Relaxed structures: amorphous SiO2/HfO2 with an oxide layer of 50% Al and 50% Pa

Each slab has the added oxide between SiO2 below and HfO2 above. Learned potentials melted, quenched and relaxed it. DFT then relaxed only its middle, for up to 12 steps.

A slab (Al4Hf24O112Pa4Si24), relaxed in r2SCAN:
168
Lattice="10.5 0 0 0 10.5 0 0 0 29" pbc="T T F"
O 4.412 6.795 5.153
O 7.144 5.593 5.254
O 6.762 8.245 5.293
O 9.366 8.758 5.301
O 7.743 0.365 5.487
O 1.712 7.989 5.483
O 9.973 4.476 5.736
O 1.966 5.513 5.689
Si 6.051 6.814 5.668
Si 2.872 6.86 5.874
Si 7.913 9.271 5.882
O 7.751 3.126 6.032
Si 8.308 4.665 6.058
Si 0.274 8.526 6.121
O 5.55 1.588 6.163
Si 7.18 1.645 6.362
Si 0.908 4.649 6.595
O 0.64 10.018 6.612
O 3.124 0.401 6.714
O 1.903 3.441 7.118
Si 4.538 0.977 7.281
O 5.881 6.712 7.28
O 10.245 7.582 7.321
O 8.402 5.485 7.455
O 3.268 7.054 7.452
O 7.734 9.245 7.53
Si 1.796 0.036 7.583
O 4.245 4.676 7.656
O 7.498 1.3 7.94
O 0.429 5.288 8.027
Si 4.544 6.226 8.038
Si 3.195 3.532 8.13
Si 9.655 6.299 8.106
O 5.365 10.351 8.131
O 4.045 2.17 8.239
O 1.057 1.199 8.478
Si 6.973 10.341 8.489
O 2.264 9.379 8.629
O 9.423 6.727 9.645
O 3.094 3.96 9.712
O 4.53 6.231 9.66
Si 0.444 0.981 9.973
O 7.118 10.139 10.029
O 9.668 10.477 10.049
Si 2.252 9.343 10.274
Si 4.287 4.814 10.47
O 10.42 2.339 10.581
O 5.818 4.184 10.589
O 1.647 0.269 10.786
O 1.247 8.156 10.839
O 3.666 9.136 10.987
Si 8.408 10.102 10.983
Si 8.842 7.039 11.106
O 7.527 6.171 11.272
O 8.384 3.729 11.392
O 8.55 8.567 11.405
Si 7.062 4.64 11.548
O 0.491 4.494 11.695
Si 9.909 3.288 11.775
O 3.741 4.918 11.974
O 5.701 10.114 12.221
O 8.108 0.512 12.281
O 9.956 6.844 12.41
Si 0.837 7.891 12.38
Si 4.278 9.41 12.49
Hf 1.926 4.688 13.018
Si 6.666 0.553 13.094
O 6.524 4.721 13.063
O 1.919 6.917 13.124
O 0.444 9.248 13.125
O 6.066 2.052 13.216
O 9.962 2.632 13.259
O 4.45 8.022 13.273
O 3.344 10.425 13.324
O 2.642 2.887 13.476
Pa 4.968 3.736 14.009
Al 2.876 1.29 14.219
Al 3.401 7.068 14.215
Al 9.854 6.219 14.257
O 0.407 4.837 14.422
O 3.542 5.31 14.446
O 6.785 10.374 14.555
O 1.328 0.953 15.013
O 8.308 6.054 14.996
Hf 0.047 9.777 15.01
O 0.114 7.541 15.114
O 4.178 1.953 15.287
O 9.208 0.749 15.359
Pa 10.387 2.651 15.412
O 5.992 4.179 15.8
O 3.19 7.611 15.831
O 8.738 3.469 16.4
O 9.005 8.936 16.438
Hf 7.415 10.122 16.36
Hf 7.623 5.053 16.49
O 1.193 9.316 16.612
O 1.298 3.653 16.734
Al 4.881 1.691 16.838
O 5.702 9.093 16.896
Hf 10.389 7.605 17.116
O 6.62 1.317 17.215
Si 3.051 7.178 17.333
O 3.849 0.477 17.586
O 0.034 1.331 17.675
O 9.38 5.969 17.735
O 1.578 6.495 17.706
O 3.991 5.935 17.816
O 4.899 2.82 18.186
Pa 1.763 0.006 18.321
Hf 1.85 4.478 18.417
O 3.226 8.427 18.387
O 6.915 5.569 18.45
O 7.336 9.483 18.657
O 0.134 8.772 18.807
Pa 5.217 9.377 18.848
O 1.922 2.405 18.979
Hf 6.889 2.274 19.081
O 8.453 3.544 19.289
Hf 10.11 2.264 19.402
Hf 5.086 5.566 19.449
O 8.434 1.034 19.58
Hf 8.75 5.631 19.572
Hf 3.787 2.252 19.782
O 0.329 4.346 19.772
O 3.351 4.331 19.786
Hf 9.044 9.473 19.752
O 3.059 0.309 19.953
O 5.684 0.875 20.016
O 5.546 7.474 20.007
O 0.359 0.472 20.125
O 8.603 7.52 20.051
O 5.934 3.844 20.18
O 4.545 2.307 21.72
O 9.799 2.306 21.695
O 4.544 5.806 21.718
O 9.797 5.804 21.695
O 4.544 9.306 21.719
O 9.797 9.305 21.695
O 1.827 2.299 21.905
O 7.072 2.308 21.903
O 1.826 5.801 21.902
O 7.071 5.806 21.904
O 1.827 9.302 21.905
O 7.069 9.307 21.905
Hf 0.712 0.55 22.183
Hf 5.957 0.557 22.2
Hf 0.712 4.05 22.18
Hf 5.957 4.056 22.201
Hf 0.712 7.551 22.181
Hf 5.957 7.555 22.201
Hf 3.292 2.3 23.302
Hf 8.549 2.305 23.283
Hf 3.291 5.8 23.3
Hf 8.549 5.804 23.283
Hf 3.292 9.3 23.302
Hf 8.548 9.305 23.283
O 9.841 7.556 23.65
O 2.144 0.55 23.723
O 4.587 0.554 23.675
O 7.401 0.558 23.718
O 9.84 0.555 23.651
O 2.144 4.05 23.718
O 4.588 4.054 23.677
O 7.402 4.057 23.719
O 9.842 4.052 23.651
O 2.144 7.55 23.719
O 4.588 7.552 23.676
O 7.402 7.555 23.717

A slab (Al4Hf24O112Pa4Si24), relaxed in r2SCAN:
168
Lattice="10.5 0 0 0 10.5 0 0 0 29" pbc="T T F"
O 4.008 6.889 5.245
O 0.987 2.714 5.382
O 1.86 5.415 5.371
O 1.375 8.033 5.428
O 0.278 0.039 5.575
O 5.607 4.732 5.615
O 6.736 7.254 5.629
Si 2.464 6.873 5.841
O 9.162 8.438 5.782
Si 5.41 6.345 5.939
O 5.872 1.86 5.965
Si 0.933 4.253 6.004
O 9.908 4.815 6.109
Si 0.179 8.973 6.081
Si 1.073 1.298 6.234
O 6.916 9.828 6.228
Si 6.163 3.413 6.432
Si 7.649 8.38 6.42
O 2.594 0.757 6.455
O 7.766 3.491 6.45
Si 6.219 0.589 6.962
Si 8.824 4.387 7.25
O 1.383 4.031 7.533
O 5.21 6.527 7.537
O 2.664 7.051 7.461
O 4.829 0.07 7.658
O 0.377 8.959 7.68
O 0.527 1.597 7.764
Si 3.307 0.58 7.91
O 5.564 3.476 7.933
O 8.032 5.595 7.93
O 7.77 8.082 8.03
O 7.292 1.156 8.075
Si 3.836 6.4 8.388
O 3.392 2.081 8.533
Si 0.557 3.048 8.512
O 9.531 3.603 8.49
O 3.46 4.846 8.511
Si 4.21 3.451 8.796
O 2.446 10.055 8.872
Si 8.122 6.815 8.984
Si 1.155 9.086 9.092
Si 6.981 0.475 9.601
O 6.125 9.559 9.606
O 4.3 7.379 9.652
O 1.524 7.643 9.726
O 9.541 6.757 9.784
O 1.074 2.803 10.005
O 6.874 6.922 10.014
O 8.441 0.178 10.15
Si 5.698 8.067 10.169
O 4.648 3.623 10.322
O 0.153 9.569 10.27
O 1.253 5.277 10.468
Si 0.501 6.701 10.577
O 6.323 1.515 10.688
Si 9.326 9.789 11.128
Si 1.22 3.849 11.246
Si 4.19 3.957 11.808
O 5.709 8.335 11.788
O 8.406 8.577 11.754
O 2.651 3.487 11.979
O 10.493 3.854 12.236
O 0.391 7.08 12.154
Si 6.386 1.902 12.278
O 9.796 0.168 12.383
O 4.331 5.454 12.4
O 5.462 3.243 12.641
Si 7.103 8.064 12.601
O 7.958 2.124 12.742
O 7.034 6.547 13.137
O 5.762 0.77 13.184
Si 9.186 1.254 13.361
O 10.458 2.062 13.986
Al 10.36 3.876 13.985
O 6.989 8.942 13.997
O 9.292 5.383 14.136
Hf 0.266 6.754 14.121
Pa 5.478 5.5 14.207
Al 5.685 10.087 14.375
O 1.249 4.832 14.512
O 4.015 9.567 14.52
O 9.904 8.533 14.721
O 8.754 0.568 14.786
O 2.161 7.11 15.154
O 6.89 4.536 15.269
O 3.914 4.675 15.251
Al 2.376 5.345 15.725
O 9.683 3.442 15.814
Pa 2.72 9.069 15.932
O 1.429 0.27 15.957
O 4.904 7.078 16.046
Pa 8.413 9.151 15.98
Hf 10.28 1.442 16.062
Hf 8.69 5.161 16.104
O 6.213 10.306 16.057
O 10.309 6.462 16.212
O 7.591 7.116 16.381
O 9.053 0.328 17.225
O 1.908 5.156 17.526
O 1.822 8.384 17.695
O 7.265 4.861 17.81
Pa 5.892 6.935 17.789
O 9.616 8.356 17.846
O 4.263 9.036 17.767
O 4.481 1.799 17.931
Hf 5.685 0.092 17.976
O 0.038 2.192 17.97
O 4.713 5.025 18.053
O 9.867 5.004 18.122
Hf 0.485 6.86 18.078
O 7.028 9.092 18.32
O 7.071 1.538 18.357
Hf 5.954 3.338 18.48
Al 0.612 3.743 18.545
Hf 8.921 1.688 19.253
O 2.137 3.399 19.4
Hf 3.261 5.202 19.415
O 7.327 6.842 19.501
Hf 8.591 8.566 19.502
Hf 3.077 8.69 19.452
O 2.159 10.485 19.48
Hf 3.231 1.608 19.557
Hf 8.441 5.111 19.56
O 2.028 6.822 19.601
O 4.547 7.026 19.781
O 7.416 3.405 19.859
O 9.86 6.907 19.936
O 4.724 10.487 19.928
O 4.638 3.409 20.012
O 9.963 3.446 19.995
O 9.469 10.415 19.952
O 3.451 1.675 21.61
O 8.702 1.679 21.599
O 3.451 5.174 21.61
O 8.705 5.18 21.596
O 3.448 8.682 21.61
O 8.701 8.689 21.596
O 0.733 1.679 21.801
O 5.979 1.677 21.804
O 0.734 5.177 21.798
O 5.979 5.18 21.796
O 0.731 8.681 21.803
O 5.977 8.68 21.797
Hf 4.866 3.427 22.09
Hf 10.119 3.427 22.081
Hf 4.865 6.928 22.091
Hf 10.121 6.929 22.079
Hf 4.863 10.428 22.093
Hf 10.117 10.431 22.084
Hf 2.203 1.676 23.196
Hf 7.457 1.677 23.186
Hf 2.202 5.174 23.194
Hf 7.456 5.18 23.181
Hf 2.201 8.678 23.197
Hf 7.454 8.68 23.182
O 8.752 6.932 23.549
O 1.055 3.428 23.617
O 3.499 3.424 23.566
O 6.31 3.432 23.612
O 8.75 3.43 23.552
O 1.058 6.926 23.612
O 3.5 6.927 23.566
O 6.311 6.93 23.61
O 1.055 10.429 23.617
O 3.499 10.427 23.572
O 6.309 10.426 23.615
O 8.751 10.431 23.559

A slab (Al4Hf24O112Pa4Si24), relaxed in r2SCAN:
168
Lattice="10.5 0 0 0 10.5 0 0 0 29" pbc="T T F"
O 7.545 0.778 5.146
O 10.329 0.141 5.262
O 1.851 8.677 5.373
O 4.796 1.503 5.489
O 2.276 0.732 5.639
O 2.401 5.958 5.591
O 6.737 3.185 5.658
Si 8.825 0.057 5.874
Si 6.364 1.635 5.903
O 4.416 7.71 5.875
O 8.548 8.969 5.869
Si 2.773 7.508 6.027
Si 1.202 10.078 5.967
O 2.776 3.269 6.149
O 6.147 5.694 6.069
Si 3.366 1.736 6.256
O 0.393 4.509 6.606
Si 2.027 4.667 6.559
Si 6.69 4.343 6.77
O 9.346 6.672 6.81
Si 5.548 6.995 6.831
Si 8.456 7.984 7.135
O 8.212 4.478 7.313
O 6.854 7.806 7.343
O 8.913 0.657 7.406
Si 9.656 5.201 7.421
O 6.475 1.238 7.485
O 2.497 7.604 7.626
O 0.888 9.844 7.557
O 3.584 1.217 7.772
O 5.593 3.934 7.912
O 2.55 5.073 8.047
O 4.798 6.534 8.191
O 9.142 8.653 8.439
Si 7.773 1.135 8.468
Si 3.217 6.475 8.537
Si 0.05 9.358 8.86
O 10.115 5.268 8.969
O 8.274 2.529 9.136
Si 3.998 1.003 9.299
Si 5.361 3.648 9.495
O 0.982 8.32 9.612
O 5.188 2.044 9.722
O 7.543 0.175 9.753
O 4.536 10.052 9.817
O 10.346 0.062 9.93
O 2.627 1.294 10.128
O 4.006 4.248 10.094
O 2.679 6.695 10.064
O 6.663 4.211 10.3
Si 0.029 4.918 10.487
Si 7.957 3.268 10.555
O 1.445 4.194 10.768
Si 1.391 7.492 10.922
O 9.276 4.054 11.083
O 0.193 6.349 11.259
Si 7.507 0.514 11.354
Si 2.978 4.208 11.357
Si 4.761 9.693 11.415
Si 10.418 10.28 11.525
O 7.49 2.126 11.61
O 4.654 8.093 11.628
Si 2.573 1.266 11.752
O 0.173 8.755 11.922
O 6.228 10.225 11.918
O 8.943 0.185 12.115
O 3.623 0.099 12.211
O 1.025 0.83 12.2
O 3.001 2.78 12.199
O 3.522 5.42 12.292
O 2.238 7.677 12.312
Si 3.729 7.048 12.544
Pa 9.995 7.141 13.719
O 8.319 8.286 13.823
O 4.304 7.194 14.01
O 8.634 5.725 14.216
O 1.046 5.837 14.152
Pa 9.689 1.506 14.519
O 0.818 2.876 14.74
O 8.482 3.041 14.836
O 8.088 0.263 14.919
Al 8.348 4.622 15.572
O 10.333 8.368 15.574
O 5.73 9.48 15.573
O 3.688 3.633 15.653
Pa 1.776 4.525 15.655
Hf 4.411 7.956 15.825
Pa 7.667 8.874 15.799
O 2.778 9.049 15.964
O 10.241 0.8 16.311
O 2.964 6.213 16.272
O 6.426 7.165 16.271
O 6.762 4.533 16.433
O 9.842 5.066 16.491
Al 5.142 3.817 16.605
Al 1.219 8.746 16.612
O 5.094 2.391 17.734
O 1.501 4.789 17.945
O 4.713 4.953 17.948
O 1.183 7.428 17.909
O 8.414 7.352 17.865
O 4.542 7.572 17.935
O 8.029 10.046 17.885
O 1.274 9.992 17.98
O 1.315 2.082 18.088
O 8.272 2.118 18.104
Hf 6.664 6.117 18.171
O 4.772 10.36 18.193
Hf 10.022 1.084 18.303
Hf 9.966 6.019 18.312
Hf 3.008 0.926 18.398
Hf 2.998 6.259 18.371
Hf 6.572 1.073 18.466
O 8.257 4.892 18.747
O 6.514 7.766 19.535
Hf 8.267 8.79 19.527
Hf 1.322 3.569 19.605
Hf 4.872 3.691 19.625
Hf 1.178 8.759 19.643
Hf 4.755 8.846 19.555
O 3.199 2.414 19.698
Al 8.3 3.329 19.675
O 9.981 2.607 19.776
O 2.95 7.731 19.836
O 9.97 7.703 19.808
O 6.612 2.558 19.887
O 9.982 10.273 19.921
O 3.063 4.968 20.019
O 10.483 5.125 20.017
O 6.146 5.217 20.023
O 2.917 10.266 20.005
O 6.569 10.275 20.044
O 1.277 3.868 21.684
O 4.778 3.868 21.681
O 8.281 3.869 21.679
O 1.27 9.119 21.676
O 4.779 9.118 21.676
O 8.289 9.119 21.676
O 1.277 1.146 21.871
O 4.779 1.143 21.872
O 8.28 1.146 21.868
O 1.276 6.394 21.872
O 4.777 6.393 21.873
O 8.278 6.395 21.868
Hf 3.026 0.032 22.16
Hf 6.531 0.03 22.158
Hf 10.028 0.027 22.162
Hf 3.025 5.278 22.166
Hf 6.528 5.279 22.163
Hf 10.026 5.277 22.164
Hf 1.277 2.612 23.266
Hf 4.779 2.615 23.263
Hf 8.28 2.613 23.262
Hf 1.275 7.866 23.261
Hf 4.778 7.865 23.26
Hf 8.28 7.865 23.259
O 3.028 3.908 23.639
O 6.53 3.907 23.634
O 10.024 3.905 23.638
O 3.024 9.158 23.628
O 6.531 9.158 23.628
O 10.029 9.157 23.639
O 3.028 1.466 23.687
O 6.529 1.466 23.686
O 10.028 1.462 23.689
O 3.026 6.719 23.688
O 6.528 6.717 23.687
O 10.025 6.713 23.688

A slab (Al4Hf24O112Pa4Si24), relaxed in r2SCAN:
168
Lattice="10.5 0 0 0 10.5 0 0 0 29" pbc="T T F"
O 3.939 5.173 5.234
O 6.318 6.711 5.212
O 8.316 8.392 5.39
O 9.181 1.003 5.532
O 1.421 1.264 5.465
O 1.202 4.577 5.53
O 3.978 0.631 5.666
O 8.992 4.563 5.728
O 10.44 6.802 5.738
O 5.67 9.144 5.698
O 0.269 9.429 5.666
O 6.534 1.057 5.891
Si 5.37 5.598 5.903
Si 0.126 0.5 6.049
Si 6.825 8.054 5.973
O 6.305 4.277 6.06
Si 2.709 4.539 6.122
Si 9.786 8.22 6.096
Si 10.389 5.257 6.211
Si 5.329 0.082 6.341
Si 2.78 1.459 6.335
O 3.137 3.019 6.42
Si 7.97 1.132 6.613
Si 7.769 4.099 6.718
O 8.038 2.604 7.248
O 4.993 6.322 7.304
O 2.613 5.385 7.507
O 7.034 8.044 7.602
O 0.086 0.824 7.661
O 9.595 8.329 7.712
O 8.042 10.459 7.725
O 2.591 0.856 7.836
O 10.423 5.112 7.845
O 5.168 0.045 7.964
O 7.86 4.992 8.068
Si 3.793 6.082 8.347
Si 8.206 8.943 8.29
Si 1.27 0.757 8.762
Si 9.235 4.966 8.937
O 3.256 7.535 8.988
O 1.509 9.722 9.34
Si 5.1 0.467 9.521
O 3.954 5.05 9.614
O 9.447 3.56 9.673
O 1.244 1.911 9.82
Si 2.817 8.867 9.835
O 8.204 9.006 9.885
O 4.813 1.986 9.972
O 9.168 6.106 10.092
O 4.06 9.871 10.07
O 9.042 1.02 10.21
O 6.486 0.341 10.438
Si 9.06 2.53 10.847
Si 8.035 10.372 10.759
Si 3.514 4.55 11.1
Si 1.356 2.131 11.408
Al 5.914 2.268 11.354
O 7.573 2.819 11.385
O 2.458 8.576 11.421
O 2.486 3.33 11.46
O 5.012 4.069 11.732
O 7.078 5.751 11.667
Si 8.686 6.144 11.656
O 10.363 2.553 11.888
O 2.994 5.863 11.907
O 1.677 0.666 12.079
O 8.291 10.214 12.312
O 8.828 7.549 12.368
O 9.575 5.087 12.524
Si 6.009 5.057 12.626
Si 2.324 9.759 12.569
O 5.479 1.599 12.877
O 3.774 10.13 13.184
Al 8.165 8.817 13.3
O 5.068 6.067 13.535
O 1.713 8.761 13.714
Si 4.354 1.033 13.827
O 6.671 4.219 13.842
Pa 2.752 6.869 13.785
O 6.436 8.808 13.777
O 3.146 2.072 14.081
O 1.977 4.874 14.149
Hf 10.219 4.854 14.354
Al 2.895 3.551 14.89
O 8.809 8.724 14.96
O 10.315 3.023 15.073
O 0.346 6.654 15.181
O 4.922 0.497 15.287
O 8.526 5.566 15.25
O 3.873 7.417 15.48
Pa 6.106 5.298 15.585
Pa 5.733 9.068 15.613
O 4.352 4.099 15.734
O 6.774 7.25 16.107
Al 0.698 2.304 16.375
O 2.064 3.377 16.404
Pa 9.184 7.321 16.379
O 7.155 9.604 17.27
O 1.621 1.129 17.351
O 7.108 4.847 17.408
O 9.835 9.107 17.646
O 9.923 2.125 17.658
O 9.83 5.408 17.711
O 2.216 5.678 17.716
O 4.771 5.71 17.685
O 2.175 8.967 17.732
O 4.69 9.042 17.655
O 7.408 2.029 17.776
Hf 3.479 3.975 17.823
O 4.356 2.021 17.861
Hf 3.289 0.208 18.106
Hf 8.565 0.31 18.082
Hf 3.345 7.311 18.087
Hf 8.62 3.731 18.198
O 7.178 7.289 19.043
O 1.955 3.588 19.146
Hf 5.938 2.047 19.23
Hf 0.752 5.568 19.206
Hf 6.145 5.585 19.238
Hf 0.716 8.929 19.231
Hf 6.147 8.985 19.208
Hf 0.853 1.907 19.284
O 7.273 0.203 19.575
O 9.947 0.283 19.644
O 4.712 3.852 19.601
O 1.994 7.28 19.572
O 4.734 0.244 19.656
O 2.053 0.275 19.667
O 9.986 3.739 19.724
O 7.257 3.808 19.658
O 4.691 7.329 19.686
O 10.046 7.263 19.685
O 0.607 2.016 21.347
O 5.858 2.016 21.349
O 0.608 5.525 21.345
O 5.858 5.521 21.349
O 0.609 9.023 21.346
O 5.858 9.022 21.349
O 3.33 2.026 21.542
O 8.58 2.027 21.542
O 3.331 5.525 21.543
O 8.579 5.525 21.541
O 3.33 9.024 21.542
O 8.582 9.024 21.542
Hf 4.446 0.275 21.832
Hf 9.696 0.275 21.83
Hf 4.445 3.776 21.835
Hf 9.693 3.777 21.831
Hf 4.446 7.276 21.832
Hf 9.696 7.275 21.83
Hf 1.86 2.022 22.931
Hf 7.11 2.023 22.933
Hf 1.859 5.524 22.931
Hf 7.11 5.524 22.933
Hf 1.86 9.024 22.931
Hf 7.112 9.023 22.932
O 0.567 0.275 23.303
O 5.818 0.276 23.305
O 0.567 3.776 23.301
O 5.817 3.774 23.306
O 0.566 7.276 23.303
O 5.817 7.278 23.305
O 3.007 0.274 23.355
O 8.258 0.274 23.355
O 3.008 3.774 23.359
O 8.258 3.776 23.358
O 3.008 7.274 23.356
O 8.259 7.273 23.357

A slab (Al4Hf24O112Pa4Si24), relaxed in r2SCAN:
168
Lattice="10.5 0 0 0 10.5 0 0 0 29" pbc="T T F"
O 1.486 5.811 5.105
O 1.448 0.438 5.398
O 2.027 2.975 5.361
O 0.643 8.482 5.461
O 9.312 0.175 5.779
O 3.98 1.221 5.776
Si 1.259 4.335 5.818
O 6.756 0.891 5.941
O 10.128 4.132 5.858
Si 1.515 7.2 6.014
O 5.111 9.277 6.022
Si 0.287 9.986 6.021
Si 2.407 1.551 6.094
O 3.102 7.544 6.228
Si 5.26 0.381 6.347
Si 8.188 0.898 6.754
Si 4.492 8.036 6.906
O 7.865 5.227 7.034
O 8.543 2.497 7.08
Si 9.067 4.085 7.113
O 5.612 6.841 7.101
O 1.867 4.511 7.321
O 0.76 6.857 7.42
O 0.387 9.993 7.644
O 2.063 1.444 7.725
O 5.217 0.581 7.947
Si 6.961 6.324 7.9
O 8.077 10.421 8.099
Si 0.943 5.465 8.241
O 7.754 7.709 8.333
O 10.018 4.666 8.364
O 4.125 8.691 8.362
Si 0.948 0.635 8.645
Si 7.713 9.154 9.094
Si 4.861 9.972 9.055
O 10.281 1.637 9.174
O 6.683 5.419 9.201
O 1.591 5.633 9.692
O 6.229 9.399 9.669
O 8.178 3.139 9.905
O 1.612 10.432 9.908
O 4.134 0.229 10.276
Si 7.324 4.474 10.344
Si 9.378 2.17 10.423
O 8.593 9.04 10.464
Si 2.72 0.396 10.995
O 1.721 7.8 11.129
O 5.997 4.108 11.176
O 8.369 5.321 11.213
Si 1.647 6.201 11.195
O 8.749 0.943 11.257
O 2.354 1.907 11.465
O 10.389 2.865 11.503
Si 8.942 9.931 11.783
O 2.929 5.543 11.965
O 0.319 5.826 12.03
O 10.438 9.515 12.198
O 2.557 9.95 12.275
Si 1.133 2.386 12.423
Si 1.404 8.811 12.364
Si 9.267 5.749 12.459
Si 5.938 3.951 12.777
O 8.705 7.187 12.935
O 4.359 3.504 13.058
O 7.177 3.066 13.219
O 1.644 3.7 13.24
Si 3.084 4.492 13.187
O 8.007 9.916 13.197
O 0.803 1.345 13.612
O 9.282 4.722 13.728
O 5.991 5.291 13.726
O 1.548 8.033 13.734
Si 7.568 0.441 14.476
Al 8.394 3.318 14.496
O 6.093 0.987 14.588
O 8.778 1.527 14.561
O 2.997 5.106 14.693
O 6.265 8.399 14.798
Pa 8.221 7.923 14.851
O 10.175 6.817 15.301
Al 1.028 8.347 15.347
O 10.123 9.496 15.264
Pa 0.733 5.002 15.383
Pa 0.347 1.038 15.646
O 9.988 3.382 15.621
Pa 5.293 4.882 15.726
O 7.335 3.525 15.933
O 7.8 10.095 15.906
O 1.889 9.929 15.952
Al 5.255 1.247 16.105
O 1.783 2.614 16.126
O 4.646 2.928 16.068
O 7.528 6.396 16.094
O 4.732 6.747 16.129
Al 5.216 8.45 16.248
O 1.841 7.085 16.316
O 4.555 10.113 16.397
O 1.163 4.856 17.55
O 6.417 1.305 17.567
O 9.025 1.413 17.738
O 6.442 8.422 17.653
Hf 2.845 10.071 17.714
O 6.34 4.886 17.825
O 8.966 8.288 17.847
O 3.767 1.431 17.938
Hf 2.522 3.077 17.949
Hf 7.666 3.155 17.864
O 3.667 4.85 17.886
O 8.927 4.85 17.922
O 3.892 8.248 17.874
Hf 7.783 10.103 17.949
O 1.199 0.905 18.07
Hf 7.691 6.553 18.092
Hf 2.484 6.673 18.12
O 1.481 8.716 18.543
Hf 10.363 4.805 19.317
Hf 5.188 1.36 19.39
Hf 10.28 1.473 19.36
O 1.067 3.119 19.395
Hf 5.071 4.841 19.414
Hf 10.298 8.212 19.39
Hf 5.201 8.383 19.421
O 6.328 3.063 19.468
O 0.999 6.48 19.503
O 6.442 10.137 19.533
O 6.298 6.644 19.587
O 9.294 10.11 19.721
O 3.807 3.112 19.845
O 9.035 3.082 19.798
O 9.017 6.566 19.832
O 3.844 10.089 19.801
O 3.794 6.601 19.862
O 4.971 1.34 21.499
O 10.218 1.349 21.488
O 4.975 4.842 21.497
O 10.22 4.847 21.491
O 4.976 8.335 21.502
O 10.223 8.344 21.492
O 2.445 1.335 21.683
O 7.691 1.35 21.691
O 2.445 4.835 21.685
O 7.693 4.852 21.696
O 2.449 8.334 21.69
O 7.693 8.347 21.695
Hf 3.561 3.087 21.977
Hf 8.807 3.099 21.976
Hf 3.563 6.583 21.98
Hf 8.809 6.598 21.98
Hf 3.561 10.086 21.982
Hf 8.806 10.099 21.974
Hf 0.971 1.337 23.071
Hf 6.223 1.345 23.085
Hf 0.972 4.835 23.075
Hf 6.222 4.845 23.087
Hf 0.973 8.335 23.076
Hf 6.224 8.342 23.089
O 10.179 3.095 23.448
O 10.176 10.099 23.445
O 2.12 3.084 23.498
O 4.928 3.094 23.454
O 7.371 3.096 23.507
O 2.118 6.582 23.499
O 4.925 6.586 23.462
O 7.371 6.598 23.513
O 10.177 6.593 23.453
O 2.116 10.085 23.499
O 4.925 10.092 23.461
O 7.368 10.096 23.504
